Relaxed structures from a DFT study of interstitial H in amorphous Ga-Zn oxide (Ga:Zn = 5:1)

They can include metastable forms and reference structures, such as a clean host or a free molecule. Learned potentials proposed many of the starting structures, and made any amorphous part.

A periodic cell (Ga60HO102Zn12, charge +1), relaxed in r2SCAN:
175
Lattice="12.8936 0 0 0 12.8936 0 0 0 12.8936" pbc="T T T"
Ga 10.469 6.981 0.079
O 3.727 11.641 0.146
Ga 7.545 1.085 0.17
O 9.445 1.118 0.194
O 12.003 2.561 0.152
O 2.046 3.072 0.268
O 1.18 0.098 0.413
O 1.055 5.981 0.367
O 12.274 7.817 0.436
Ga 12.291 9.638 0.403
O 3.206 8.737 0.54
Ga 5.556 5.036 0.629
O 3.806 5.624 0.681
Zn 10.082 12.286 0.706
Zn 7.816 7.59 0.876
Ga 2.254 4.742 1.016
O 7.855 9.657 1.087
O 10.856 10.522 1.06
O 8.717 3.903 1.337
O 11.281 5.657 1.303
Ga 4.946 12.317 1.317
Zn 2.416 1.44 1.364
O 6.305 6.583 1.418
O 0.773 10.306 1.509
O 9.714 7.905 1.618
O 5.755 3.611 1.665
Ga 12.227 2.087 1.926
Ga 0.023 6.544 1.879
H 6.654 10.719 1.904
O 7.362 1.2 2.014
Ga 2.348 9.304 2.019
Ga 0.582 12.103 1.956
O 11.793 0.218 2.138
Ga 9.411 9.941 2.142
O 3.955 0.613 2.322
Ga 7.355 3.073 2.288
Ga 10.143 4.581 2.264
O 6.071 11.333 2.428
O 9.294 11.903 2.486
O 1.023 2.013 2.685
O 1.412 5.059 2.659
O 1.604 7.77 2.827
O 11.264 3.262 2.944
Ga 5.78 6.758 3.1
O 3.386 10.172 3.238
Ga 10.247 7.401 3.33
Ga 7.84 12.824 3.407
O 12.091 7.229 3.542
O 9.568 5.733 3.647
Ga 2.458 6.238 3.555
O 1.267 12.332 3.667
Ga 10.685 12.835 3.669
O 4.222 5.948 3.758
O 6.117 8.43 3.777
O 9.659 9.116 3.813
Zn 5.208 10.112 3.873
Ga 4.526 0.655 4.067
O 9.294 1.073 4.133
O 7.578 3.397 4.072
Ga 0.933 1.125 4.324
O 6.364 0.613 4.488
O 7.97 11.268 4.53
O 6.632 6.026 4.592
Ga 0.512 7.981 4.648
O 4.499 2.402 4.683
O 0.623 9.813 4.725
Zn 2.367 10.924 4.708
Zn 11.92 3.3 4.761
O 12.059 1.276 4.9
Zn 8.336 5.031 4.989
O 10.915 11.648 5.014
Ga 6.353 2.516 5.156
O 1.712 6.634 5.185
O 3.714 12.415 5.275
Ga 6.66 7.807 5.449
Ga 4.872 5.455 5.486
Ga 9.2 9.775 5.495
Ga 9.326 2.153 5.619
O 1.831 1.978 5.732
Ga 12.134 10.484 5.705
O 10.228 3.773 5.792
O 5.842 10.213 5.825
O 12.794 4.433 6.119
Ga 7.1 11.622 6.065
Ga 3.554 2.867 6.214
O 3.142 4.656 6.156
O 8.277 8.125 6.165
O 10.891 9.229 6.276
O 7.691 2.472 6.435
O 5.605 3.976 6.354
O 5.134 7.106 6.353
O 3.042 9.735 6.395
Ga 1.457 5.359 6.528
Zn 11.346 0.163 6.632
O 0.377 7.995 6.725
O 8.017 5.425 6.931
O 8.597 10.808 6.933
O 9.721 1.075 7.093
Ga 11.21 4.74 7.065
Ga 3.818 12.842 7.076
O 10.694 6.52 7.212
Ga 4.675 9.981 7.22
O 12.509 11.5 7.185
O 6.758 0.046 7.288
Ga 1.222 1.557 7.436
Ga 1.944 8.69 7.389
O 4.089 1.704 7.541
Ga 11.618 8.106 7.558
O 2.059 12.8 7.702
Ga 6.821 4.307 7.766
Ga 8.892 6.836 7.757
Ga 8.068 1.338 7.928
O 12.394 1.28 7.968
O 4.646 11.589 8.117
Ga 4.832 7.09 8.164
O 2.98 7.343 8.196
O 1.116 5.467 8.372
Ga 0.933 11.562 8.433
O 5.399 8.794 8.489
O 1.86 2.857 8.562
Ga 8.598 10.075 8.569
O 11.506 4.263 8.845
O 5.684 5.58 8.812
O 1.538 9.867 8.782
O 7.284 2.902 8.885
O 9.048 8.348 8.858
Ga 6.302 12.237 8.979
O 11.991 8.65 9.248
Ga 0.447 3.883 9.291
O 7.072 10.632 9.41
O 8.056 0.361 9.534
Zn 3.428 1.934 9.531
O 8.95 5.86 9.486
Ga 2.174 6.391 9.577
O 9.982 10.877 9.603
Ga 12.263 0.88 9.753
O 5.503 0.636 10.025
O 0.467 12.328 10.091
Ga 10.425 5.043 10.196
O 4.753 3.143 10.294
Ga 5.778 9.383 10.282
Ga 6.386 2.249 10.375
Ga 0.836 9.338 10.431
Ga 10.838 9.424 10.418
O 0.091 2.36 10.507
Ga 5.021 4.926 10.466
Ga 9.339 12.393 10.473
O 10.707 0.761 10.707
O 3.449 5.803 10.706
Zn 8.457 7.306 10.72
O 1.248 7.542 10.73
O 4.925 10.905 10.919
O 3.019 0.565 10.999
O 0.7 4.722 10.98
O 4.345 8.446 11.106
O 9.854 3.733 11.341
O 11.277 6.315 11.304
O 7.175 8.706 11.318
O 1.99 10.481 11.408
O 12.306 9.971 11.47
Ga 4.651 12.636 11.466
Ga 1.705 12.306 11.626
Ga 0.157 6.406 11.738
O 9.791 8.729 11.748
O 6.243 5.136 11.818
O 7.338 2.487 11.904
Ga 10.449 2.165 11.991
Ga 0.584 3.17 12.059
Ga 3.661 9.95 12.062
O 8.746 11.656 12.057
Ga 8.321 9.878 12.184
Zn 8.183 4.394 12.296
Zn 3.627 7.125 12.315
O 8.736 6.352 12.495
O 5.952 0.137 12.808

A periodic cell (Ga60HO102Zn12, charge +1), relaxed in HSE06:
175
Lattice="12.8936 0 0 0 12.8936 0 0 0 12.8936" pbc="T T T"
O 3.619 11.767 0.006
Ga 7.508 1.154 0.122
Ga 10.478 6.993 0.102
O 9.407 1.093 0.159
O 11.978 2.545 0.161
O 2.015 3.107 0.277
O 1.147 0.118 0.419
O 1.048 6.021 0.369
Ga 12.266 9.662 0.433
O 12.253 7.842 0.467
O 3.207 8.81 0.566
Ga 5.545 5.069 0.686
O 3.794 5.65 0.71
Zn 10.006 12.28 0.774
Zn 7.799 7.588 0.881
Ga 2.237 4.774 1.005
O 7.872 9.652 1.063
O 10.82 10.525 1.113
Ga 4.847 12.457 1.168
O 8.711 3.924 1.342
Zn 2.352 1.486 1.372
O 11.268 5.693 1.356
O 6.308 6.592 1.492
O 0.761 10.326 1.531
H 6.629 10.746 1.454
O 9.702 7.934 1.635
O 5.753 3.614 1.669
Ga 12.175 2.073 1.939
Ga 0.03 6.573 1.887
O 7.38 1.246 1.953
O 5.969 11.279 1.96
Ga 0.56 12.121 1.964
Ga 2.377 9.356 2.058
O 11.748 0.21 2.159
Ga 9.371 9.936 2.193
O 3.9 0.664 2.283
Ga 7.353 3.107 2.304
Ga 10.13 4.585 2.285
O 1.405 5.107 2.643
O 9.229 11.867 2.597
O 0.964 2.015 2.699
O 1.633 7.814 2.849
O 11.23 3.256 2.952
Ga 5.798 6.816 3.177
O 3.482 10.201 3.236
Ga 10.276 7.38 3.296
Ga 7.731 0.039 3.394
Ga 2.475 6.26 3.538
O 12.112 7.282 3.538
Zn 5.462 10.26 3.573
O 9.582 5.742 3.667
O 1.266 12.329 3.668
Ga 10.647 12.816 3.699
O 4.226 5.985 3.785
O 6.114 8.489 3.817
O 9.606 9.064 3.869
Ga 4.478 0.784 4.028
O 7.598 3.487 4.073
O 9.232 1.023 4.174
O 6.291 0.92 4.323
Ga 0.894 1.107 4.325
O 7.173 11.36 4.266
Ga 0.554 7.989 4.649
O 4.383 2.526 4.651
O 6.592 6.109 4.683
Zn 2.474 10.925 4.705
Zn 11.921 3.298 4.769
O 0.708 9.801 4.84
O 12.028 1.272 4.894
Zn 8.288 5.144 5.008
O 10.977 11.639 5.017
Ga 6.296 2.645 5.115
O 1.704 6.611 5.154
O 3.784 12.45 5.236
Ga 4.848 5.502 5.525
Ga 9.273 2.184 5.605
Ga 6.547 7.991 5.569
O 1.777 1.969 5.731
Ga 9.373 9.293 5.668
Ga 12.183 10.503 5.736
O 10.254 3.739 5.802
Ga 7.151 11.388 6.05
O 12.799 4.441 6.136
Ga 3.468 2.89 6.199
O 3.125 4.691 6.225
O 8.294 7.881 6.194
O 6.082 9.831 6.155
O 11.085 9.085 6.284
O 7.631 2.438 6.407
O 5.601 4.014 6.35
O 5.096 7.111 6.441
O 3.111 9.726 6.452
Zn 11.337 0.17 6.636
Ga 1.434 5.409 6.557
O 8.734 10.648 6.745
O 0.481 7.869 6.796
O 8.099 5.312 6.994
Ga 3.818 12.838 7.04
O 9.716 1.097 7.063
Ga 11.214 4.684 7.084
O 12.47 11.485 7.245
O 6.875 12.785 7.197
O 10.735 6.468 7.28
Ga 4.705 9.91 7.341
Ga 1.212 1.528 7.438
Ga 1.997 8.683 7.422
O 4.051 1.707 7.494
Ga 11.744 7.985 7.632
O 2.05 12.764 7.645
Ga 6.822 4.261 7.76
Ga 8.923 6.752 7.81
Ga 8.062 1.295 7.871
O 12.397 1.253 7.991
O 4.681 11.595 8.067
Ga 4.82 7.026 8.245
O 2.98 7.317 8.248
O 1.111 5.451 8.413
O 1.835 2.842 8.55
Ga 8.639 10.064 8.502
Ga 0.934 11.563 8.453
O 5.338 8.721 8.634
O 7.288 2.848 8.849
O 9.097 8.344 8.808
O 1.525 9.861 8.786
O 11.508 4.232 8.87
O 5.709 5.529 8.851
Ga 6.347 12.209 8.911
Ga 0.447 3.869 9.306
O 12.027 8.628 9.293
O 7.085 10.581 9.289
O 8.074 0.31 9.478
Zn 3.421 1.974 9.485
O 8.977 5.861 9.54
Ga 2.17 6.371 9.614
O 9.989 10.87 9.563
Ga 12.287 0.864 9.778
O 5.532 0.631 9.912
O 0.494 12.326 10.109
Ga 10.448 5.02 10.224
Ga 6.386 2.237 10.334
O 4.761 3.134 10.301
Ga 5.811 9.371 10.333
Ga 0.844 9.337 10.449
Ga 10.864 9.447 10.412
O 0.095 2.355 10.522
Ga 5.035 4.911 10.513
Ga 9.353 12.387 10.454
O 10.709 0.755 10.697
O 3.482 5.827 10.721
Zn 8.504 7.32 10.735
O 1.253 7.538 10.751
O 3.013 0.578 10.897
O 0.694 4.714 11
O 5.006 10.919 10.953
O 4.397 8.476 11.209
O 11.281 6.297 11.336
O 7.233 8.719 11.309
Ga 4.646 12.676 11.336
O 9.871 3.728 11.369
O 2.009 10.48 11.378
O 12.313 9.982 11.494
Ga 0.156 6.405 11.738
O 9.832 8.727 11.734
Ga 1.774 12.307 11.667
O 7.367 2.522 11.83
O 6.23 5.151 11.876
Ga 10.437 2.142 11.989
O 8.775 11.634 12.028
Ga 0.554 3.166 12.075
Ga 3.671 9.988 12.069
Ga 8.382 9.866 12.184
Zn 8.185 4.415 12.3
Zn 3.635 7.165 12.369
O 8.749 6.375 12.52
O 5.866 0.313 12.7

A periodic cell (Ga60HO102Zn12, charge +1), relaxed in r2SCAN:
175
Lattice="12.8936 0 0 0 12.8936 0 0 0 12.8936" pbc="T T T"
O 5.962 0.18 0.005
O 9.32 1.058 0.205
O 11.889 2.427 0.189
O 0.497 4.936 0.162
O 3.557 5.567 0.189
O 3.76 11.723 0.171
Ga 7.473 1.209 0.253
O 2.094 2.865 0.303
Zn 7.215 7.587 0.308
O 0.226 7.516 0.435
O 1.086 0.047 0.478
Ga 5.335 5.106 0.528
O 3.437 8.772 0.623
Ga 12.279 9.345 0.608
Zn 10.093 12.234 0.805
Ga 2.212 4.593 0.91
O 11.571 11.057 1.015
O 7.905 9.332 1.121
O 10.698 8.331 1.225
O 11.077 5.772 1.327
O 8.543 3.986 1.355
O 5.966 6.666 1.356
Ga 4.882 12.426 1.414
Zn 2.264 1.31 1.522
O 0.885 10.098 1.535
O 5.533 3.818 1.731
Ga 12.836 6.299 1.819
Ga 0.219 11.859 1.792
Ga 12.115 2.132 1.969
Ga 2.493 9.372 2.042
O 7.191 1.445 2.079
O 11.576 0.383 2.276
Ga 7.137 3.295 2.346
Ga 9.971 4.639 2.273
O 8.863 11.887 2.316
O 3.865 0.717 2.402
O 1.479 5.33 2.453
Ga 8.481 10.119 2.699
O 0.885 2.197 2.787
O 11.146 3.36 2.938
Ga 10.447 7.51 2.948
O 5.858 11.877 2.875
Ga 5.729 6.781 3.116
O 1.974 8.019 3.19
O 3.439 10.447 3.171
Ga 7.687 0.085 3.261
O 12.236 7.224 3.425
O 9.492 5.961 3.494
O 1.061 12.352 3.508
Ga 2.497 6.327 3.614
O 9.556 8.938 3.682
O 4.214 5.861 3.759
O 5.973 8.462 3.807
Zn 5.205 10.213 3.848
Ga 10.84 0.245 3.921
Ga 4.721 0.361 4.042
O 7.556 3.448 4.126
O 9.225 1.021 4.206
Ga 0.927 1.102 4.289
O 7.903 10.677 4.433
O 6.56 6.082 4.625
Ga 0.603 8.097 4.558
O 0.493 9.964 4.644
Zn 2.259 11.032 4.58
O 4.66 2.15 4.692
Zn 11.898 3.339 4.689
O 6.608 0.398 4.791
Zn 8.33 5.228 4.915
O 12.044 1.247 5.028
O 10.812 11.599 4.993
Ga 6.397 2.49 5.235
O 1.556 6.533 5.168
O 3.725 12.335 5.306
Ga 4.867 5.414 5.521
Ga 9.056 9.388 5.473
H 10 11.604 5.545
Ga 6.4 7.92 5.555
O 1.849 1.883 5.718
Ga 9.286 2.186 5.653
O 10.237 3.744 5.752
Ga 12.104 10.39 5.847
O 5.858 10.082 5.929
O 3.14 4.508 6.022
Ga 7.109 11.576 5.953
Ga 3.621 2.732 6.121
O 12.789 4.25 6.098
O 8.111 7.957 6.189
O 10.781 9.166 6.263
O 5.603 3.912 6.365
Ga 1.46 5.205 6.406
O 7.694 2.438 6.529
O 5.008 7.021 6.481
O 2.983 9.836 6.468
O 0.308 8.284 6.584
O 8.687 10.788 6.785
Zn 11.458 0.323 6.918
O 8.158 5.268 6.874
O 9.736 1.045 7.082
Ga 11.225 4.67 7.055
O 10.672 6.438 7.091
Ga 3.78 12.734 7.11
Ga 4.627 9.916 7.305
O 12.409 11.536 7.255
Ga 1.863 8.786 7.432
O 6.86 12.795 7.361
Ga 1.333 1.562 7.481
O 4.027 1.619 7.544
Ga 11.602 7.98 7.476
Ga 6.928 4.203 7.725
Ga 8.867 6.738 7.721
O 2.01 12.734 7.729
Ga 8.102 1.227 7.995
O 12.514 1.376 8.144
O 1.027 5.478 8.149
O 2.806 7.416 8.139
O 4.658 11.543 8.189
Ga 4.679 6.973 8.372
Ga 8.692 10.082 8.475
O 1.909 2.864 8.623
O 5.335 8.706 8.557
Ga 0.844 11.596 8.559
O 6.015 5.543 8.741
O 8.954 8.303 8.755
O 7.374 2.816 8.924
O 11.523 4.247 8.852
O 1.368 9.881 8.892
Ga 6.335 12.147 9.037
O 11.948 8.344 9.19
Ga 0.509 3.959 9.253
O 7.15 10.527 9.37
O 9.017 5.834 9.48
Ga 2.074 6.317 9.49
O 8.156 0.239 9.599
Zn 3.46 1.95 9.573
O 10.11 10.793 9.552
O 5.582 0.616 10.05
Ga 12.37 1.037 9.951
O 3.859 6.088 9.963
Ga 10.465 5.004 10.214
O 0.482 12.409 10.224
O 4.803 3.166 10.298
Ga 5.217 4.93 10.321
Ga 5.846 9.375 10.284
Ga 6.417 2.237 10.387
Ga 10.994 9.322 10.357
Ga 9.475 12.29 10.509
O 0.057 2.636 10.629
O 1.141 5.061 10.624
Zn 8.499 7.352 10.566
Ga 1.067 9.314 10.649
O 10.738 0.787 10.744
O 1.568 7.546 10.909
O 3.077 0.566 11.013
O 5.133 10.944 11.021
O 4.413 8.531 11.152
O 9.826 3.751 11.402
O 11.368 6.248 11.352
O 7.202 8.655 11.433
O 2.146 10.548 11.464
Ga 4.714 12.673 11.514
O 9.827 8.613 11.594
O 12.387 9.607 11.569
Ga 1.771 12.347 11.748
O 6.231 5.242 11.821
Ga 0.292 6.36 11.775
Ga 10.331 2.134 12.037
O 7.271 2.58 11.954
O 8.988 11.484 12.089
Zn 3.452 7.275 12.172
Ga 3.822 10.024 12.161
Ga 0.498 3.203 12.291
Zn 8.127 4.443 12.295
Ga 8.498 9.768 12.304
O 8.654 6.407 12.518
Ga 10.382 6.99 12.818

A periodic cell (Ga60HO102Zn12, charge +1), relaxed in HSE06:
175
Lattice="12.8936 0 0 0 12.8936 0 0 0 12.8936" pbc="T T T"
O 5.967 0.189 0.003
O 0.497 4.935 0.145
O 9.314 1.055 0.187
Ga 7.473 1.219 0.244
O 11.886 2.418 0.195
O 3.559 5.57 0.192
O 3.78 11.723 0.169
O 2.083 2.873 0.308
Zn 7.221 7.595 0.317
O 0.222 7.516 0.426
O 1.102 0.037 0.48
Ga 5.334 5.114 0.529
O 3.42 8.785 0.627
Ga 12.273 9.352 0.604
Zn 10.082 12.232 0.809
Ga 2.205 4.603 0.894
O 11.576 11.066 1.006
O 7.924 9.34 1.126
O 10.71 8.324 1.224
O 11.084 5.775 1.329
O 8.549 3.993 1.361
O 5.966 6.67 1.363
Ga 4.888 12.442 1.409
Zn 2.264 1.317 1.526
O 0.872 10.094 1.541
O 5.546 3.827 1.723
Ga 12.834 6.318 1.818
Ga 0.22 11.859 1.785
Ga 12.105 2.129 1.975
Ga 2.476 9.369 2.046
O 7.202 1.452 2.07
O 11.57 0.385 2.285
Ga 7.142 3.3 2.342
Ga 9.978 4.646 2.274
O 8.864 11.89 2.335
O 3.871 0.721 2.403
O 1.476 5.344 2.432
Ga 8.486 10.123 2.707
O 0.875 2.19 2.791
O 11.148 3.366 2.936
Ga 10.451 7.514 2.949
O 5.85 11.879 2.869
Ga 5.713 6.785 3.119
O 1.964 8.016 3.193
O 3.425 10.431 3.176
Ga 7.691 0.102 3.261
O 12.236 7.232 3.424
O 9.499 5.966 3.49
O 1.046 12.352 3.506
Ga 2.486 6.325 3.608
O 9.563 8.94 3.68
O 4.202 5.872 3.765
O 5.952 8.458 3.812
Zn 5.198 10.211 3.831
Ga 10.832 0.247 3.924
Ga 4.73 0.356 4.039
O 7.545 3.456 4.12
O 9.226 1.033 4.208
Ga 0.915 1.098 4.287
O 7.899 10.655 4.437
O 6.543 6.087 4.621
Ga 0.602 8.093 4.567
Zn 2.251 11.038 4.572
O 4.666 2.14 4.696
Zn 11.89 3.337 4.694
O 0.494 9.957 4.672
O 6.609 0.389 4.782
Zn 8.311 5.246 4.909
O 12.039 1.245 5.024
O 10.805 11.606 4.999
Ga 6.395 2.501 5.231
O 1.549 6.522 5.159
O 3.727 12.336 5.3
Ga 4.863 5.417 5.521
Ga 9.055 9.37 5.472
H 9.994 11.594 5.543
Ga 6.389 7.93 5.558
O 1.837 1.872 5.719
Ga 9.284 2.186 5.661
O 10.247 3.73 5.771
Ga 12.092 10.399 5.848
O 5.86 10.066 5.942
O 3.14 4.496 6.009
Ga 7.114 11.554 5.952
Ga 3.608 2.721 6.103
O 12.787 4.267 6.091
O 8.105 7.944 6.172
O 10.788 9.161 6.255
O 5.605 3.918 6.36
Ga 1.464 5.199 6.399
O 7.688 2.428 6.519
O 5.011 7.016 6.489
O 2.985 9.839 6.5
O 0.317 8.261 6.591
O 8.688 10.765 6.782
Zn 11.46 0.334 6.921
O 8.157 5.265 6.875
O 9.734 1.046 7.081
Ga 11.232 4.673 7.056
O 10.672 6.436 7.096
Ga 3.769 12.726 7.101
Ga 4.63 9.914 7.318
O 12.4 11.535 7.259
Ga 1.859 8.79 7.446
O 6.878 12.779 7.352
Ga 1.348 1.551 7.489
O 3.994 1.612 7.531
Ga 11.605 7.977 7.467
Ga 6.923 4.205 7.721
Ga 8.87 6.727 7.727
O 2.004 12.718 7.723
Ga 8.102 1.221 7.988
O 12.527 1.364 8.15
O 1.064 5.459 8.145
O 2.808 7.428 8.153
O 4.669 11.551 8.174
Ga 4.68 6.976 8.377
Ga 8.684 10.074 8.477
O 1.9 2.846 8.641
O 5.326 8.708 8.574
Ga 0.833 11.598 8.561
O 6.014 5.539 8.741
O 8.913 8.293 8.748
O 7.372 2.809 8.907
O 11.538 4.258 8.852
O 1.338 9.881 8.899
Ga 6.339 12.149 9.026
O 11.917 8.339 9.181
Ga 0.518 3.964 9.257
O 7.144 10.53 9.365
O 9.032 5.834 9.482
Ga 2.083 6.319 9.491
O 8.167 0.236 9.589
Zn 3.462 1.961 9.582
O 10.098 10.784 9.554
Ga 12.378 1.044 9.956
O 3.866 6.087 9.954
O 5.6 0.611 10.052
Ga 10.472 5 10.214
O 0.495 12.422 10.224
O 4.817 3.169 10.287
Ga 5.221 4.932 10.321
Ga 5.851 9.379 10.294
Ga 6.425 2.237 10.375
Ga 10.997 9.326 10.357
Ga 9.477 12.289 10.506
O 0.053 2.644 10.638
O 1.14 5.078 10.614
Zn 8.511 7.357 10.569
O 10.745 0.783 10.74
Ga 1.076 9.319 10.659
O 1.568 7.551 10.909
O 3.092 0.565 11.02
O 5.127 10.945 11.015
O 4.436 8.534 11.184
O 9.836 3.744 11.398
O 11.367 6.243 11.355
O 7.212 8.667 11.439
O 2.155 10.553 11.464
Ga 4.726 12.671 11.511
O 9.835 8.616 11.595
O 12.391 9.607 11.565
Ga 1.785 12.35 11.747
O 6.226 5.234 11.825
Ga 0.288 6.362 11.769
O 7.275 2.578 11.94
Ga 10.335 2.128 12.031
O 9 11.477 12.082
Zn 3.442 7.289 12.189
Ga 3.827 10.029 12.166
Ga 0.487 3.199 12.302
Zn 8.135 4.443 12.297
Ga 8.508 9.767 12.306
O 8.659 6.415 12.52
Ga 10.388 6.987 12.819

A periodic cell (Ga60HO102Zn12, charge +1), relaxed in r2SCAN:
175
Lattice="12.8936 0 0 0 12.8936 0 0 0 12.8936" pbc="T T T"
O 5.927 0.114 0.052
O 9.366 1.076 0.096
O 11.928 2.614 0.109
Ga 7.5 1.088 0.248
O 2.065 2.978 0.166
Zn 7.128 7.51 0.195
O 3.696 11.643 0.168
O 0.453 5.116 0.321
O 1.092 0.073 0.419
O 0.02 7.638 0.476
Ga 5.329 4.937 0.647
O 3.584 5.577 0.629
O 3.419 8.689 0.589
Ga 12.295 9.46 0.596
Zn 10.141 12.354 0.789
O 7.82 9.236 0.913
O 11.587 11.143 1.041
Ga 2.133 4.583 1.051
Zn 2.328 1.375 1.325
O 8.576 3.94 1.351
O 10.95 6.053 1.443
O 6.079 6.503 1.373
O 10.515 8.582 1.357
Ga 4.804 12.317 1.427
O 0.909 10.166 1.536
O 5.602 3.533 1.697
Ga 0.259 11.948 1.772
Ga 12.197 2.265 1.883
Ga 12.836 6.367 1.873
Ga 2.489 9.344 2.006
O 7.488 1.219 2.128
Ga 9.116 9.804 2.099
O 8.911 11.626 2.111
O 11.576 0.54 2.233
Ga 7.22 3.097 2.322
Ga 9.95 4.704 2.254
O 3.847 0.695 2.374
O 1.024 2.278 2.608
O 1.389 5.289 2.618
O 11.257 3.535 2.855
O 5.811 11.769 2.861
Ga 5.749 6.77 3.087
Ga 10.447 7.454 3.111
O 1.929 7.968 3.109
O 3.449 10.418 3.124
Ga 7.579 12.427 3.186
O 12.252 7.262 3.517
O 1.003 12.451 3.499
H 9.122 1.767 3.598
O 9.509 5.904 3.608
Ga 2.544 6.322 3.602
O 4.255 5.802 3.718
O 9.45 8.924 3.69
O 5.968 8.421 3.842
Zn 5.167 10.172 3.946
Ga 4.722 0.44 4.031
Ga 11.165 0.362 4.005
O 7.635 3.359 4.089
Ga 1.059 1.283 4.17
O 9.502 1.249 4.325
O 6.634 6 4.546
Zn 2.251 11.13 4.455
O 8.088 11.147 4.517
Zn 11.948 3.563 4.642
Ga 0.687 8.092 4.637
O 6.598 0.477 4.697
O 4.682 2.204 4.715
O 0.633 9.956 4.702
O 12.242 1.604 4.886
Zn 8.359 5.082 4.967
Ga 6.489 2.405 5.227
O 1.785 6.626 5.245
O 11.048 11.907 5.17
O 3.694 12.363 5.246
Ga 9.092 9.683 5.423
Ga 4.899 5.344 5.462
Ga 6.601 7.733 5.455
O 1.93 1.914 5.688
Ga 12.141 10.534 5.711
O 10.271 3.902 5.81
O 5.889 10.326 5.843
Ga 9.49 2.271 5.928
Ga 7.163 11.744 6.005
O 3.197 4.519 6.085
O 12.827 4.495 6.07
O 10.856 9.236 6.07
Ga 3.657 2.731 6.178
O 8.204 8.117 6.163
O 5.651 3.89 6.364
O 5.115 6.985 6.366
O 3.096 9.642 6.446
Ga 1.556 5.293 6.481
O 7.784 2.514 6.555
O 0.401 8.14 6.653
O 7.993 5.427 6.905
O 8.662 10.843 6.9
Ga 11.297 4.862 7.064
O 10.686 6.594 7.112
Ga 3.748 12.731 7.061
Zn 11.121 12.719 7.102
Ga 4.718 9.965 7.204
O 9.742 1.087 7.302
Ga 1.18 1.459 7.339
O 6.816 0.043 7.388
Ga 11.617 8.184 7.429
O 12.343 11.236 7.423
Ga 1.983 8.658 7.466
O 4.048 1.582 7.571
O 1.949 12.65 7.57
Ga 8.887 6.846 7.68
Ga 6.842 4.287 7.783
O 12.394 1.132 8.003
Ga 8.039 1.337 8.077
Ga 4.777 7.034 8.179
O 4.638 11.555 8.159
O 1.141 5.388 8.274
O 2.938 7.262 8.277
O 5.423 8.733 8.45
O 1.79 2.716 8.538
Ga 8.602 10.099 8.529
Ga 0.895 11.484 8.516
O 11.505 4.308 8.824
O 5.708 5.547 8.823
O 8.937 8.341 8.798
O 1.534 9.802 8.889
O 7.264 2.903 8.971
Ga 6.284 12.198 9.026
Ga 0.445 3.847 9.224
O 11.93 8.532 9.166
O 8.992 5.838 9.413
O 7.083 10.589 9.435
Zn 3.387 1.863 9.54
Ga 2.085 6.229 9.637
O 10.015 10.86 9.581
O 8.069 0.336 9.659
Ga 12.347 0.917 9.836
O 5.521 0.592 10.099
Ga 10.428 5.039 10.208
Ga 5.738 9.353 10.224
O 0.493 12.317 10.16
O 4.707 3.103 10.294
Ga 6.339 2.225 10.441
Ga 5.019 4.879 10.449
Ga 10.912 9.403 10.363
O 12.885 2.498 10.546
Zn 8.469 7.31 10.539
Ga 9.39 12.358 10.537
Ga 0.941 9.266 10.578
O 10.742 0.75 10.708
O 3.499 5.806 10.683
O 0.829 4.859 10.778
O 1.318 7.472 10.833
O 3.038 0.502 11.01
O 4.306 8.45 11.047
O 5.029 10.878 11.029
O 9.78 3.737 11.329
O 7.098 8.577 11.297
O 11.246 6.306 11.398
O 2.031 10.458 11.488
Ga 4.672 12.616 11.547
O 9.746 8.661 11.595
O 12.31 9.671 11.566
Ga 1.717 12.282 11.7
Ga 0.146 6.402 11.84
O 6.148 5.14 11.885
Ga 10.417 2.159 11.959
O 7.223 2.51 12.002
Ga 0.516 3.405 12.09
Ga 8.293 9.807 12.113
Ga 3.721 9.934 12.105
O 8.844 11.517 12.071
Zn 3.591 7.115 12.244
Zn 8.098 4.38 12.295
O 8.621 6.382 12.465
Ga 10.271 7.148 12.85
